Relaxed crystal structures

Na16PdO7 (Fm-3m), relaxed in r2SCAN:
{"group": "Fm-3m", "cell": {"a": 11.333}, "sites": [["Pd", "4a", 0, 0, 0], ["O", "4b", 0.5, 0.5, 0.5], ["O", "24d", 0, 0.25, 0.25], ["Na", "32f", 0.1363, 0.1363, 0.1363], ["Na", "32f", 0.3781, 0.3781, 0.3781]]}

Na16O7 (Fm-3m), relaxed in r2SCAN:
{"group": "Fm-3m", "cell": {"a": 11.183}, "sites": [["O", "4b", 0.5, 0.5, 0.5], ["O", "24d", 0, 0.25, 0.25], ["Na", "32f", 0.1314, 0.1314, 0.1314], ["Na", "32f", 0.377, 0.377, 0.377]]}

Na32PdO15 (Im-3m), relaxed in r2SCAN:
{"group": "Im-3m", "cell": {"a": 11.16}, "sites": [["Pd", "2a", 0, 0, 0], ["O", "6b", 0, 0.5, 0.5], ["O", "24h", 0, 0.2545, 0.2545], ["Na", "16f", 0.1389, 0.1389, 0.1389], ["Na", "48k", 0.1236, 0.1236, 0.3777]]}

Na32O15 (Im-3m), relaxed in r2SCAN:
{"group": "Im-3m", "cell": {"a": 11.089}, "sites": [["O", "6b", 0, 0.5, 0.5], ["O", "24h", 0, 0.2518, 0.2518], ["Na", "16f", 0.1325, 0.1325, 0.1325], ["Na", "48k", 0.1243, 0.1243, 0.3766]]}

Na2O (P42/mnm), relaxed in r2SCAN:
{"group": "P4_2/mnm", "cell": {"a": 5.194, "c": 3.634}, "sites": [["O", "2a", 0, 0, 0], ["Na", "4f", 0.3099, 0.3099, 0]]}

Na2O (P63mc), relaxed in r2SCAN:
{"group": "P6_3mc", "cell": {"a": 3.821, "c": 13.124}, "sites": [["O", "2a", 0, 0, 0], ["O", "2b", "1/3", "2/3", 0.246], ["Na", "2a", 0, 0, 0.1836], ["Na", "2b", "1/3", "2/3", 0.0627], ["Na", "2b", "1/3", "2/3", 0.4346], ["Na", "2b", "1/3", "2/3", 0.8044]]}

Na32PdO15 (P4/mmm), relaxed in r2SCAN:
{"group": "P4/mmm", "cell": {"a": 5.58, "c": 22.34}, "sites": [["Pd", "1a", 0, 0, 0], ["O", "1c", 0.5, 0.5, 0], ["O", "4i", 0, 0.5, 0.1332], ["O", "2g", 0, 0, 0.2558], ["O", "2h", 0.5, 0.5, 0.2548], ["O", "4i", 0, 0.5, 0.3777], ["O", "1b", 0, 0, 0.5], ["O", "1d", 0.5, 0.5, 0.5], ["Na", "8r", 0.2672, 0.2672, 0.0712], ["Na", "8r", 0.248, 0.248, 0.1942], ["Na", "8r", 0.2501, 0.2501, 0.3165], ["Na", "8r", 0.25, 0.25, 0.4388]]}

Na18PdO8 (P-31m), relaxed in r2SCAN:
{"group": "P-31m", "cell": {"a": 6.886, "c": 9.85}, "sites": [["Pd", "1a", 0, 0, 0], ["O", "2c", "1/3", "2/3", 0], ["O", "6k", 0.3381, 0, 0.3413], ["Na", "2e", 0, 0, 0.2758], ["Na", "4h", "1/3", "2/3", 0.2609], ["Na", "6k", 0.3689, 0, 0.0964], ["Na", "6k", 0.3361, 0, 0.5807]]}
